Relaxed surfaces of AgNaSbCs (P-3m1)

Miller indices refer to the conventional cell with roughly a = 5.0 Å, c = 12.3 Å. A slab's termination, or an adsorbate's site, needn't be the most stable one. Unless it was free, the lattice is the bulk crystal's, which may come from another functional.

A (12-31) slab (24 Ag, 24 Cs, 24 Na and 24 Sb atoms), relaxed in r2SCAN+rVV10:
96
Lattice="13.2021 0 0 -4.715 12.0358 0 0 0 36.3827" pbc="T T F"
Cs 6.127 3.756 8.071
Sb 3.022 2.089 8.704
Ag 0.337 2.128 8.821
Cs -2.001 7.208 9.136
Na -1.996 11.12 9.195
Na 5.548 0.467 9.722
Sb 0.783 9.423 9.924
Cs 1.407 5.177 10.135
Sb 11.404 2.982 10.239
Ag 8.779 2.406 10.306
Cs 6.238 8.183 10.376
Ag 3.209 10.091 10.849
Na 6.779 11.916 10.862
Na 1.224 1.128 11.302
Ag 3.809 2.61 11.35
Sb -3.829 9.864 11.465
Sb 6.591 2.783 11.869
Ag -0.982 10.086 12.05
Cs 9.31 5.361 12.197
Na 1.747 11.744 12.631
Na 9.483 1.425 12.888
Ag -0.892 2.997 12.956
Cs 1.85 7.827 13.088
Sb 4.764 10.297 13.1
Sb 1.926 3.205 13.526
Cs 4.874 5.442 13.613
Ag 7.588 10.446 13.591
Na -2.81 11.852 14.023
Na 4.637 1.701 14.321
Ag 7.554 3.033 14.65
Cs -2.82 8.167 14.553
Sb -0.026 10.499 14.815
Sb 10.386 3.327 15.161
Ag 2.834 10.759 15.292
Cs -0.042 5.623 15.452
Na 10.42 0.116 15.652
Na 0.034 1.902 15.843
Cs 5.67 8.406 16.081
Ag 2.827 3.341 16.242
Sb 8.48 10.739 16.354
Sb 5.662 3.544 16.74
Ag -1.897 10.996 16.921
Cs 8.491 5.832 17.037
Na 5.666 0.349 17.257
Na 8.505 2.09 17.53
Cs 0.944 8.633 17.8
Ag 11.316 3.473 17.886
Sb 3.781 10.949 17.975
Sb 0.934 3.747 18.407
Ag 6.601 11.222 18.497
Cs 3.771 6.063 18.583
Na 0.925 0.57 18.852
Na 3.764 2.311 19.125
Cs 9.426 8.864 19.346
Ag 6.612 3.7 19.462
Sb -0.947 11.152 19.643
Sb 9.437 3.956 20.029
Ag 1.888 11.354 20.141
Cs -0.955 6.289 20.302
Na 9.396 0.758 20.539
Na -0.99 2.544 20.731
Cs 4.757 9.073 20.931
Ag 1.881 3.937 21.091
Sb 7.531 11.368 21.222
Sb 4.741 4.197 21.568
Ag -2.839 11.663 21.733
Cs 7.535 6.529 21.83
Na 4.793 0.958 22.061
Na 7.525 2.844 22.36
Ag 10.329 4.249 22.792
Cs -0.159 9.253 22.77
Sb 2.789 11.49 22.856
Sb -0.049 4.398 23.283
Cs 2.865 6.868 23.294
Ag 5.607 11.699 23.427
Na -0.053 1.234 23.495
Na 2.968 2.952 23.752
Cs 8.607 9.335 24.186
Ag 5.697 4.61 24.333
Sb -1.876 11.912 24.513
Sb 8.544 4.832 24.917
Ag 5.621 0.05 25.033
Na 8.206 1.532 25.081
Na 11.138 2.78 25.521
Ag 1.506 4.604 25.534
Cs -1.523 6.512 26.006
Ag 0.652 0.254 26.076
Sb 6.513 11.714 26.144
Cs 3.308 9.519 26.248
Sb 3.933 5.273 26.458
Na 3.882 2.193 26.661
Na 6.711 3.576 27.188
Cs 6.716 7.487 27.247
Ag 9.093 0.532 27.562
Sb 6.408 0.571 27.678
Cs -1.412 10.939 28.312
